Relaxed structures from a DFT study of Au on Zr's site in HfZrO4 (P21)

They can include metastable forms and reference structures, such as a clean host or a free molecule. Learned potentials proposed many of the starting structures, and made any amorphous part.

A periodic cell (AuHf16O64Zr15, charge -1), relaxed in r2SCAN:
96
Lattice="-0.0046 0 10.5321 10.0993 0 5.2652 -0.0023 10.1551 5.266" pbc="T T T"
Au 1.362 2.361 2.366
O 2.894 3.192 3.335
O 5.275 1.277 3.903
O 0.286 1.397 3.862
O 0.191 6.422 3.86
O 0.029 3.983 4.212
O 2.894 0.694 4.573
O 7.94 0.74 4.602
O 2.876 5.751 4.551
Hf 3.863 2.527 5.109
Hf 6.232 0.015 5.441
Hf 1.188 0.054 5.442
Hf 1.157 5.143 5.448
O 2.076 8.088 5.768
O 7.162 3.229 5.922
O 2.178 3.276 5.962
O 4.845 1.265 6.495
O 10.044 1.366 6.501
O 4.857 6.332 6.454
O 4.831 3.813 6.679
O 2.161 0.709 7.214
O 7.234 0.716 7.19
O 2.131 5.771 7.23
O 7.198 5.764 7.184
O 2.056 10.025 7.266
Zr 1.178 2.589 7.737
Zr 6.223 2.565 7.725
Zr 6.246 7.588 7.732
Zr 1.228 7.754 7.671
Zr 3.879 0.008 8.079
Zr 8.964 0.084 8.068
Zr 3.835 5.099 8.088
Zr 8.962 5.071 8.064
Zr 3.879 10.06 8.104
O 7.929 3.235 8.591
O 3.002 8.102 8.605
O 7.929 8.369 8.589
O 2.902 3.216 8.651
O 0.173 1.318 9.134
O 5.233 6.34 9.138
O 0.206 6.432 9.142
O 5.247 1.276 9.168
O 5.259 3.809 9.336
O 0.23 3.856 9.283
O 5.243 8.884 9.346
O 0.21 8.974 9.31
O 7.953 0.734 9.84
O 7.864 5.874 9.813
O 2.858 0.724 9.9
O 2.873 5.723 9.901
Hf 8.909 7.646 10.341
Hf 3.903 2.546 10.377
Hf 8.932 2.607 10.376
Hf 3.876 7.576 10.4
Hf 6.231 0.004 10.713
Hf 1.099 5.122 10.728
Hf 6.235 5.092 10.697
O 7.239 3.293 11.241
O 7.206 8.338 11.209
O 2.193 8.377 11.2
O 2.176 3.271 11.28
O 9.909 1.322 11.73
O 4.86 6.333 11.749
O 9.879 6.403 11.749
O 4.798 1.245 11.779
O 4.862 3.797 11.927
O 9.808 8.943 11.852
O 9.906 3.851 11.983
O 4.871 8.894 11.951
O 7.193 0.738 12.456
O 2.13 5.821 12.458
O 7.215 5.795 12.454
Zr 6.212 2.559 13.025
Zr 6.255 7.633 13.003
Zr 1.166 7.677 12.986
Zr 8.915 0.056 13.33
Zr 3.821 5.074 13.304
Zr 8.949 5.157 13.335
O 2.92 8.325 13.837
O 7.917 3.3 13.894
O 7.959 8.371 13.857
O 5.219 6.343 14.375
O 0.184 8.933 14.546
O 5.181 3.816 14.591
O 5.26 8.892 14.599
O 7.889 5.874 15.098
Hf 8.932 2.616 15.611
Hf 3.884 7.569 15.595
Hf 8.941 7.682 15.609
Hf 1.174 10.096 15.942
Hf 6.222 5.069 15.961
O 7.25 8.375 16.497
O 9.674 3.986 16.991
O 9.91 6.46 17.01
O 4.86 8.851 17.181
O 9.913 8.96 17.177

A periodic cell (AuHf16O64Zr15, charge +1), relaxed in r2SCAN:
96
Lattice="-0.0046 0 10.5321 10.0993 0 5.2652 -0.0023 10.1551 5.266" pbc="T T T"
O 2.167 0.534 1.955
Au 1.255 2.328 2.219
O 2.796 3.184 3.26
O 0.217 1.392 3.737
O 5.283 1.257 3.871
O 0.185 6.399 3.873
O 0.005 3.96 4.268
O 2.891 0.71 4.556
O 7.943 0.744 4.577
O 2.836 5.826 4.552
Hf 3.833 2.507 5.095
Hf 6.238 0.003 5.441
Hf 1.16 5.101 5.455
O 2.203 3.297 5.969
O 7.277 3.317 5.968
O 2.225 8.373 5.961
O 9.975 1.298 6.413
O 4.858 1.277 6.458
O 4.855 6.347 6.455
O 4.864 3.812 6.663
O 2.19 0.718 7.179
O 7.235 0.742 7.167
O 2.155 5.816 7.214
O 7.195 5.767 7.185
Zr 1.198 2.548 7.742
Zr 6.236 2.576 7.724
Zr 6.27 7.584 7.741
Zr 1.189 7.656 7.734
Zr 3.891 0.001 8.053
Zr 8.905 0.008 8.055
Zr 3.86 5.093 8.057
Zr 8.93 5.079 8.132
Zr 3.962 10.115 8.095
O 7.91 3.255 8.621
O 2.916 8.295 8.615
O 7.945 8.364 8.609
O 2.884 3.261 8.651
O 0.179 1.278 9.083
O 5.265 1.273 9.135
O 5.211 6.349 9.128
O 0.201 6.382 9.148
O 5.26 3.817 9.314
O 0.203 8.942 9.322
O 5.263 8.876 9.347
O 0.151 3.833 9.397
O 2.876 0.739 9.826
O 7.957 0.716 9.822
O 7.854 5.898 9.822
O 2.856 5.787 9.862
Hf 3.951 2.522 10.334
Hf 8.917 2.574 10.385
Hf 3.88 7.602 10.371
Hf 8.926 7.643 10.362
Hf 1.158 5.103 10.712
Hf 6.216 5.096 10.695
Hf 1.221 10.151 10.693
O 2.178 3.194 11.183
O 7.239 3.307 11.239
O 2.208 8.362 11.228
O 7.259 8.378 11.25
O 4.857 1.254 11.742
O 9.948 1.271 11.666
O 4.85 6.347 11.742
O 9.888 6.375 11.749
O 4.841 3.809 11.905
O 4.882 8.887 11.938
O 9.923 8.925 11.9
O 9.925 3.806 12.046
O 7.232 0.751 12.436
O 2.154 5.804 12.438
O 7.202 5.786 12.45
Zr 6.207 2.564 12.984
Zr 1.186 7.622 12.999
Zr 6.242 7.613 13.005
Zr 8.925 0.009 13.285
Zr 3.826 5.084 13.309
Zr 8.916 5.117 13.345
O 7.889 3.276 13.891
O 2.886 8.341 13.882
O 7.958 8.329 13.873
O 5.217 6.335 14.386
O 5.138 3.792 14.583
O 0.2 8.899 14.567
O 5.261 8.884 14.599
O 7.883 5.848 15.097
Hf 8.878 2.551 15.578
Hf 3.897 7.603 15.617
Hf 8.939 7.633 15.63
Hf 1.206 10.105 15.874
Hf 6.206 5.083 15.96
Hf 6.256 10.143 15.97
O 7.277 8.373 16.509
O 9.873 6.328 17.002
O 4.908 8.871 17.205
O 9.935 8.883 17.19
O 10.043 3.818 17.342

A periodic cell (AuHf16O64Zr15, charge -3), relaxed in r2SCAN:
96
Lattice="-0.0046 0 10.5321 10.0993 0 5.2652 -0.0023 10.1551 5.266" pbc="T T T"
O 1.945 0.008 2.108
O 2.935 3.416 3.486
O 0.194 6.404 3.838
O 5.223 1.284 3.878
O 0.135 1.253 3.982
O 0.037 3.942 4.196
O 7.844 0.752 4.529
O 2.876 0.719 4.586
O 2.864 5.838 4.569
Hf 3.868 2.571 5.07
Hf 1.127 0.073 5.406
Hf 1.181 5.076 5.417
Hf 6.217 0.016 5.456
O 2.118 8.19 5.853
O 7.215 3.233 5.961
O 2.189 3.266 5.999
O 9.725 1.146 6.413
O 4.83 1.27 6.485
O 4.86 6.335 6.453
O 4.858 3.813 6.671
O 2.123 0.693 7.21
O 7.161 0.673 7.211
O 2.146 5.76 7.209
O 7.217 5.759 7.201
Zr 6.226 2.533 7.731
Zr 6.242 7.586 7.734
Zr 1.202 7.677 7.697
Zr 1.183 2.571 7.76
Zr 3.847 0.022 8.068
Zr 8.975 0.073 8.069
Zr 8.993 5.021 8.051
Zr 3.846 5.088 8.079
Zr 3.872 10.093 8.11
O 2.942 3.192 8.601
O 7.92 3.224 8.594
O 2.976 8.186 8.586
O 7.932 8.337 8.588
O 5.211 1.271 9.142
O 5.235 6.337 9.119
O 0.174 6.386 9.116
O 0.176 1.306 9.165
O 0.27 3.839 9.311
O 0.198 8.89 9.311
O 5.232 8.896 9.338
O 5.258 3.811 9.354
O 7.846 0.741 9.821
O 2.837 5.843 9.81
O 7.877 5.847 9.819
O 2.837 0.703 9.889
Hf 8.965 2.545 10.342
Hf 8.911 7.604 10.347
Hf 3.898 2.536 10.388
Hf 3.853 7.591 10.378
Hf 6.25 5.068 10.709
Hf 1.127 5.155 10.731
O 2.425 3.654 11.182
O 7.211 8.342 11.203
O 2.175 8.39 11.189
O 7.28 3.283 11.253
O 4.855 1.238 11.749
O 4.885 6.338 11.7
O 9.906 6.33 11.713
O 9.873 1.317 11.802
O 9.834 8.818 11.904
O 4.843 8.884 11.947
O 4.938 3.79 11.978
O 9.939 3.817 11.985
O 7.19 0.692 12.446
O 2.168 5.943 12.444
Au 1.951 2.072 12.46
O 7.233 5.799 12.462
Zr 6.268 2.547 13.035
Zr 6.232 7.629 12.992
Zr 1.156 7.703 12.977
Zr 3.806 5.061 13.319
Zr 8.949 5.095 13.321
Zr 8.901 0.058 13.352
O 7.986 3.254 13.891
O 7.928 8.335 13.868
O 2.888 8.353 13.856
O 5.221 6.349 14.373
O 5.323 3.812 14.606
O 0.154 8.931 14.577
O 5.239 8.892 14.588
O 7.907 5.822 15.105
Hf 3.869 7.599 15.605
Hf 8.914 7.65 15.603
Hf 8.976 2.58 15.68
Hf 6.237 5.067 15.975
Hf 1.106 10.124 15.995
Hf 6.209 10.146 15.963
O 7.222 8.334 16.485
O 9.809 3.92 17.044
O 9.892 6.445 17.012
O 4.842 8.854 17.197
O 9.878 8.957 17.164

A periodic cell (AuHf16O64Zr15, charge -2, atomic moments summing to 1 μB), relaxed in r2SCAN:
96
Lattice="-0.0046 0 10.5321 10.0993 0 5.2652 -0.0023 10.1551 5.266" pbc="T T T"
Au 1.402 2.366 2.369
O 3.001 3.237 3.357
O 0.2 1.316 3.932
O 5.267 1.277 3.902
O 0.203 6.411 3.853
O 0.037 3.963 4.208
O 2.886 0.7 4.579
O 7.914 0.73 4.579
O 2.884 5.755 4.555
Hf 3.883 2.545 5.094
Hf 6.225 0.013 5.444
Hf 1.16 0.058 5.43
Hf 1.165 5.124 5.44
O 2.079 8.089 5.776
O 7.185 3.221 5.935
O 2.182 3.265 5.95
O 4.842 1.262 6.495
O 9.938 1.282 6.465
O 4.865 6.331 6.451
O 4.852 3.813 6.67
O 2.149 0.698 7.21
O 7.214 0.697 7.195
O 2.143 5.761 7.22
O 7.213 5.764 7.192
O 2.036 10.033 7.276
Zr 6.228 2.548 7.728
Zr 1.188 2.579 7.739
Zr 6.245 7.593 7.728
Zr 1.228 7.731 7.672
Zr 3.868 0.012 8.079
Zr 8.965 0.07 8.072
Zr 3.849 5.095 8.079
Zr 8.975 5.055 8.059
Zr 3.86 10.074 8.107
O 2.932 3.207 8.597
O 7.929 3.227 8.592
O 3.002 8.118 8.6
O 7.934 8.35 8.588
O 0.175 1.311 9.136
O 5.247 6.339 9.129
O 0.204 6.411 9.127
O 5.235 1.267 9.158
O 0.245 3.844 9.283
O 5.262 3.81 9.336
O 0.209 8.934 9.309
O 5.242 8.886 9.341
O 7.901 0.726 9.837
O 7.881 5.858 9.818
O 2.837 0.737 9.902
O 2.877 5.759 9.868
Hf 8.914 7.629 10.343
Hf 3.891 2.556 10.381
Hf 8.941 2.575 10.367
Hf 3.873 7.578 10.392
Hf 6.211 0 10.71
Hf 1.132 5.111 10.726
Hf 6.246 5.082 10.697
O 7.255 3.284 11.243
O 2.254 3.384 11.192
O 7.208 8.332 11.203
O 2.19 8.376 11.194
O 4.878 6.334 11.728
O 9.887 6.374 11.739
O 4.792 1.248 11.776
O 9.888 1.315 11.764
O 4.902 3.802 11.933
O 9.812 8.893 11.87
O 9.924 3.837 11.978
O 4.864 8.89 11.951
O 2.159 5.853 12.45
O 7.181 0.715 12.457
O 7.226 5.791 12.456
Zr 6.228 2.555 13.028
Zr 6.249 7.628 12.998
Zr 1.169 7.679 12.977
Zr 8.908 0.054 13.337
Zr 3.833 5.056 13.31
Zr 8.957 5.131 13.329
O 2.911 8.333 13.843
O 7.947 3.272 13.885
O 7.951 8.348 13.86
O 5.225 6.346 14.373
O 5.269 3.819 14.598
O 0.176 8.929 14.554
O 5.251 8.889 14.596
O 7.904 5.851 15.099
Hf 8.953 2.593 15.628
Hf 3.88 7.569 15.595
Hf 8.94 7.66 15.607
Hf 6.24 5.066 15.968
Hf 1.144 10.109 15.963
O 7.243 8.359 16.49
O 9.7 3.972 16.996
O 9.918 6.447 17.011
O 4.849 8.85 17.184
O 9.904 8.953 17.172

A periodic cell (AuHf16O64Zr15, atomic moments summing to 0.9 μB), relaxed in r2SCAN:
96
Lattice="-0.0046 0 10.5321 10.0993 0 5.2652 -0.0023 10.1551 5.266" pbc="T T T"
O 2.141 0.255 1.939
Au 1.324 2.326 2.357
O 2.863 3.18 3.33
O 0.264 1.36 3.846
O 5.287 1.268 3.9
O 0.182 6.394 3.863
O 0.047 3.938 4.194
O 2.895 0.697 4.571
O 7.949 0.725 4.609
O 2.843 5.803 4.557
Hf 3.852 2.515 5.117
Hf 1.199 0.024 5.445
Hf 1.15 5.105 5.44
Hf 6.241 0.004 5.452
O 7.176 3.236 5.929
O 2.167 8.282 5.905
O 2.186 3.285 5.972
O 4.849 1.262 6.49
O 9.998 1.334 6.493
O 4.853 6.335 6.456
O 4.833 3.808 6.677
O 2.17 0.714 7.199
O 7.223 0.708 7.198
O 2.135 5.795 7.214
O 7.196 5.751 7.183
Zr 1.175 2.57 7.737
Zr 6.222 2.562 7.729
Zr 6.257 7.576 7.737
Zr 1.186 7.673 7.718
Zr 3.878 0 8.072
Zr 8.934 0.039 8.07
Zr 3.837 5.089 8.077
Zr 8.949 5.061 8.073
Zr 3.951 10.099 8.116
O 7.922 3.23 8.601
O 2.937 8.227 8.607
O 7.936 8.355 8.598
O 2.885 3.237 8.656
O 0.174 1.294 9.127
O 5.211 6.34 9.131
O 0.186 6.389 9.142
O 5.25 1.271 9.163
O 0.207 3.832 9.298
O 5.249 3.809 9.329
O 0.207 8.94 9.32
O 5.256 8.872 9.351
O 7.956 0.719 9.844
O 7.857 5.869 9.814
O 2.857 0.738 9.852
O 2.846 5.761 9.875
Hf 8.912 7.63 10.348
Hf 3.908 2.534 10.362
Hf 8.924 2.586 10.376
Hf 3.865 7.589 10.38
Hf 1.107 5.095 10.726
Hf 6.217 5.089 10.694
O 7.234 3.292 11.238
O 7.231 8.345 11.23
O 2.197 8.365 11.224
O 2.163 3.225 11.269
O 9.918 1.298 11.717
O 4.844 6.338 11.743
O 9.883 6.38 11.741
O 4.825 1.254 11.769
O 4.845 3.805 11.922
O 4.871 8.884 11.948
O 9.876 8.924 11.89
O 9.902 3.827 11.982
O 7.204 0.738 12.458
O 2.128 5.791 12.454
O 7.199 5.784 12.451
Zr 6.208 2.566 13.006
Zr 1.169 7.646 12.993
Zr 6.24 7.62 13.005
Zr 8.912 0.031 13.321
Zr 3.82 5.079 13.311
Zr 8.92 5.124 13.333
O 7.907 3.283 13.894
O 2.897 8.327 13.871
O 7.956 8.341 13.865
O 5.214 6.337 14.381
O 5.158 3.804 14.591
O 0.189 8.902 14.562
O 5.258 8.886 14.606
O 7.884 5.846 15.101
Hf 8.917 2.598 15.615
Hf 3.893 7.592 15.614
Hf 8.933 7.653 15.623
Hf 1.168 10.123 15.901
Hf 6.208 5.064 15.961
Hf 6.238 10.152 15.98
O 7.258 8.367 16.503
O 9.902 6.415 17.007
O 9.741 3.919 17.053
O 4.888 8.862 17.202
O 9.92 8.929 17.188

A periodic cell (AuHf16O64Zr15, charge -3), relaxed in r2SCAN:
96
Lattice="-0.0046 0 10.5321 10.0993 0 5.2652 -0.0023 10.1551 5.266" pbc="T T T"
Au 2.033 2.046 2.257
O 2.903 3.493 3.503
O 0.204 6.401 3.835
O 5.23 1.304 3.884
O 0.14 1.254 3.998
O 0.037 3.942 4.191
O 7.863 0.746 4.541
O 2.902 0.676 4.633
O 2.881 5.854 4.572
Hf 3.883 2.58 5.082
Hf 1.132 0.069 5.423
Hf 1.192 5.079 5.404
Hf 6.221 0.029 5.454
O 2.108 8.17 5.833
O 2.183 3.249 5.979
O 7.209 3.235 5.954
O 9.797 1.183 6.416
O 4.835 1.286 6.489
O 4.868 6.345 6.455
O 4.857 3.822 6.657
O 2.117 0.688 7.229
O 7.181 0.69 7.205
O 2.148 5.752 7.202
O 7.219 5.763 7.197
O 1.97 10.134 7.306
Zr 6.223 2.545 7.737
Zr 6.251 7.595 7.73
Zr 1.208 7.686 7.684
Zr 1.186 2.579 7.758
Zr 8.999 5.025 8.043
Zr 3.849 0.033 8.072
Zr 8.988 0.088 8.067
Zr 3.849 5.096 8.079
Zr 3.874 10.101 8.106
O 2.958 3.196 8.561
O 7.922 3.228 8.593
O 2.986 8.185 8.578
O 7.939 8.34 8.584
O 5.209 1.278 9.14
O 5.246 6.349 9.123
O 0.18 6.392 9.104
O 0.173 1.31 9.158
O 0.254 3.845 9.291
O 0.212 8.899 9.304
O 5.244 8.908 9.333
O 5.255 3.822 9.352
O 7.851 0.753 9.819
O 2.85 5.853 9.806
O 7.88 5.851 9.817
O 2.819 0.741 9.915
Hf 8.963 2.554 10.349
Hf 8.913 7.606 10.344
Hf 3.873 2.558 10.4
Hf 3.857 7.604 10.371
Hf 6.216 0.006 10.695
Hf 1.147 5.129 10.723
Hf 6.248 5.083 10.702
O 2.35 3.575 11.093
O 7.213 8.349 11.198
O 2.177 8.38 11.193
O 7.269 3.296 11.25
O 4.858 1.254 11.747
O 9.911 6.335 11.704
O 4.888 6.36 11.705
O 9.871 1.32 11.805
O 9.826 8.833 11.895
O 4.851 8.906 11.949
O 4.911 3.811 11.976
O 9.938 3.822 11.975
O 2.18 5.922 12.436
O 7.188 0.705 12.451
O 7.232 5.811 12.459
Zr 6.26 2.563 13.025
Zr 1.163 7.694 12.97
Zr 6.247 7.652 12.991
Zr 8.901 0.062 13.344
Zr 3.84 5.118 13.323
Zr 8.953 5.101 13.315
O 7.972 3.262 13.89
O 2.898 8.36 13.854
O 7.938 8.354 13.866
O 5.241 6.373 14.381
O 5.305 3.83 14.598
O 0.159 8.928 14.568
O 5.241 8.909 14.59
O 7.912 5.833 15.101
Hf 3.875 7.613 15.611
Hf 8.929 7.651 15.6
Hf 8.981 2.587 15.677
Hf 6.248 5.075 15.974
Hf 1.097 10.127 15.972
O 7.232 8.346 16.482
O 9.792 3.928 17.036
O 9.905 6.446 17.009
O 4.847 8.866 17.194
O 9.886 8.957 17.165

A periodic cell (AuHf32O128Zr31, charge -1), relaxed in r2SCAN:
192
Lattice="10.1016 -10.1551 -0.0009 -10.1016 -10.1551 0.0009 -10.097 0 -10.5312" pbc="T T T"
Hf -13.964 -15.239 -10.361
Hf -19.019 -10.222 -10.391
Hf -8.93 -10.117 -10.358
Hf -3.863 -10.141 -10.357
Hf -8.999 -15.196 -10.336
Hf -13.993 -10.146 -10.347
Hf -13.978 -5.059 -10.348
Hf -8.921 -5.022 -10.344
O -8.019 -2.068 -10.024
O -2.89 -11.973 -9.855
O -2.924 -6.926 -9.88
O -7.928 -17.035 -9.794
O -12.955 -11.933 -9.833
O -7.899 -11.913 -9.838
O -12.968 -6.869 -9.825
O -7.907 -6.866 -9.839
O -10.154 -18.947 -9.298
O -10.516 -16.326 -9.346
O -5.258 -13.951 -9.327
O -10.28 -13.857 -9.323
O -15.412 -8.897 -9.289
O -5.246 -8.878 -9.33
O -10.302 -8.838 -9.328
O -10.307 -3.76 -9.313
O -5.236 -3.815 -9.342
O -0.287 -11.376 -9.207
O -5.244 -16.494 -9.133
O -15.346 -11.455 -9.149
O -10.288 -11.357 -9.134
O -5.231 -11.408 -9.115
O -10.29 -6.303 -9.124
O -5.254 -6.333 -9.123
O -12.992 -14.534 -8.613
O -7.964 -14.489 -8.617
O -2.894 -14.512 -8.604
O -13.016 -9.427 -8.606
O -7.948 -9.425 -8.602
O -2.859 -9.44 -8.613
O -7.96 -4.386 -8.58
O -18.149 -10.26 -8.54
Au -8.742 -17.934 -8.167
Zr -13.953 -12.711 -8.063
Zr -3.853 -12.665 -8.059
Zr -8.932 -12.63 -8.065
Zr -8.916 -7.568 -8.072
Zr -3.867 -7.591 -8.077
Zr -8.866 -2.407 -8.124
Zr -13.987 -7.594 -8.041
Zr -11.243 -15.238 -7.735
Zr -6.276 -15.204 -7.748
Zr -16.332 -10.241 -7.701
Zr -11.29 -10.103 -7.73
Zr -6.231 -10.127 -7.733
Zr -1.129 -10.071 -7.734
Zr -11.257 -5.006 -7.732
Zr -6.245 -5.046 -7.722
O -7.222 -17.076 -7.189
O -7.201 -11.964 -7.194
O -12.264 -11.946 -7.199
O -2.142 -11.939 -7.202
O -12.277 -6.869 -7.182
O -7.203 -6.909 -7.185
O -2.172 -6.911 -7.206
O -7.096 -2.037 -7.19
O -9.911 -13.889 -6.675
O -4.878 -13.949 -6.684
O -4.851 -8.874 -6.666
O -9.92 -8.835 -6.668
O 0.291 -8.76 -6.67
O -4.855 -3.805 -6.656
O -9.885 -3.728 -6.673
O -14.947 -8.868 -6.638
O -4.907 -16.482 -6.47
O -14.948 -11.415 -6.455
O -9.913 -11.365 -6.474
O -4.846 -11.405 -6.462
O 0.209 -11.341 -6.486
O -9.908 -6.294 -6.474
O -4.851 -6.335 -6.457
O 0.024 -6.181 -6.326
O -7.257 -14.476 -5.972
O -2.197 -14.445 -5.974
O 2.889 -9.456 -5.966
O -12.298 -9.388 -5.957
O -7.245 -9.397 -5.956
O -2.14 -9.401 -5.971
O -2.23 -4.271 -5.976
O -7.21 -4.397 -5.908
Hf -11.282 -12.667 -5.45
Hf -1.15 -12.643 -5.462
Hf -6.24 -17.779 -5.438
Hf -6.224 -12.675 -5.447
Hf -11.276 -7.578 -5.444
Hf -6.22 -7.591 -5.431
Hf -1.161 -7.556 -5.426
Hf -6.212 -2.561 -5.404
Hf -8.943 -15.202 -5.095
Hf -3.881 -15.211 -5.117
Hf -13.981 -10.128 -5.09
Hf -8.929 -10.125 -5.095
Hf -3.854 -10.13 -5.109
Hf 1.189 -10.11 -5.09
Hf -3.868 -5.055 -5.099
Hf -8.93 -5.044 -5.098
O -2.858 -17.008 -4.573
O -7.905 -11.933 -4.582
O -2.836 -11.923 -4.574
O 2.2 -11.945 -4.581
O -7.904 -6.865 -4.553
O 2.189 -6.87 -4.571
O -2.845 -6.842 -4.556
O -2.851 -1.771 -4.561
O -5.241 -13.94 -4.085
O -0.2 -13.922 -4.068
O -5.238 -8.865 -4.065
O -0.192 -8.851 -4.07
O -10.295 -8.849 -4.065
O -0.205 -3.775 -4.066
O 4.847 -8.867 -4.048
O -5.235 -3.802 -4.042
O -5.231 -16.486 -3.876
O -0.197 -16.467 -3.889
O -10.285 -11.391 -3.874
O -5.222 -11.395 -3.873
O -0.173 -11.386 -3.873
O 4.874 -11.408 -3.852
O -5.24 -6.334 -3.847
O -0.167 -6.322 -3.793
O -2.899 -14.508 -3.361
O -2.894 -19.57 -3.336
O -7.947 -14.502 -3.333
O 2.146 -14.507 -3.328
O -7.945 -9.442 -3.321
O -2.892 -9.419 -3.35
O 2.16 -9.439 -3.338
O -2.888 -4.35 -3.335
Zr -3.873 -17.736 -2.799
Zr -8.922 -12.664 -2.812
Zr -3.862 -12.665 -2.813
Zr 1.182 -12.657 -2.803
Zr -8.929 -7.578 -2.803
Zr -3.87 -7.583 -2.796
Zr 1.187 -7.584 -2.781
Zr -3.865 -2.517 -2.789
Zr -6.236 -15.22 -2.487
Zr -1.182 -15.186 -2.482
Zr -11.284 -10.117 -2.467
Zr -6.228 -10.14 -2.469
Zr -1.185 -10.118 -2.47
Zr 3.875 -10.129 -2.455
Zr -1.178 -5.047 -2.454
Zr -6.249 -5.058 -2.444
O -7.184 -11.981 -1.964
O -2.155 -17.025 -1.927
O -2.153 -11.962 -1.939
O 2.894 -11.98 -1.926
O -7.21 -6.916 -1.884
O -2.163 -6.893 -1.914
O 2.91 -6.917 -1.936
O -2.163 -1.806 -1.925
O -4.869 -13.948 -1.426
O 0.168 -13.926 -1.397
O -9.93 -8.855 -1.399
O -4.881 -8.861 -1.381
O 0.169 -8.857 -1.399
O 5.246 -8.868 -1.396
O -4.88 -3.792 -1.394
O 0.182 -3.781 -1.399
O 0.235 -16.467 -1.273
O -4.858 -16.483 -1.214
O -9.91 -11.406 -1.246
O -4.845 -11.405 -1.212
O 0.197 -11.389 -1.205
O 5.235 -11.405 -1.19
O -4.854 -6.328 -1.192
O 0.196 -6.316 -1.169
O -2.213 -14.456 -0.712
O 2.833 -14.496 -0.687
O -2.217 -9.403 -0.696
O 2.848 -9.392 -0.7
O 7.931 -9.417 -0.673
O 2.887 -4.401 -0.711
O -2.208 -4.326 -0.691
O -7.249 -9.427 -0.64
Hf -1.16 -17.703 -0.188
Hf -6.213 -12.732 -0.202
Hf -1.181 -12.653 -0.175
Hf 3.865 -12.684 -0.16
Hf -6.208 -7.606 -0.159
Hf -1.185 -7.582 -0.161
Hf 3.879 -7.592 -0.165
Hf -1.186 -2.515 -0.17
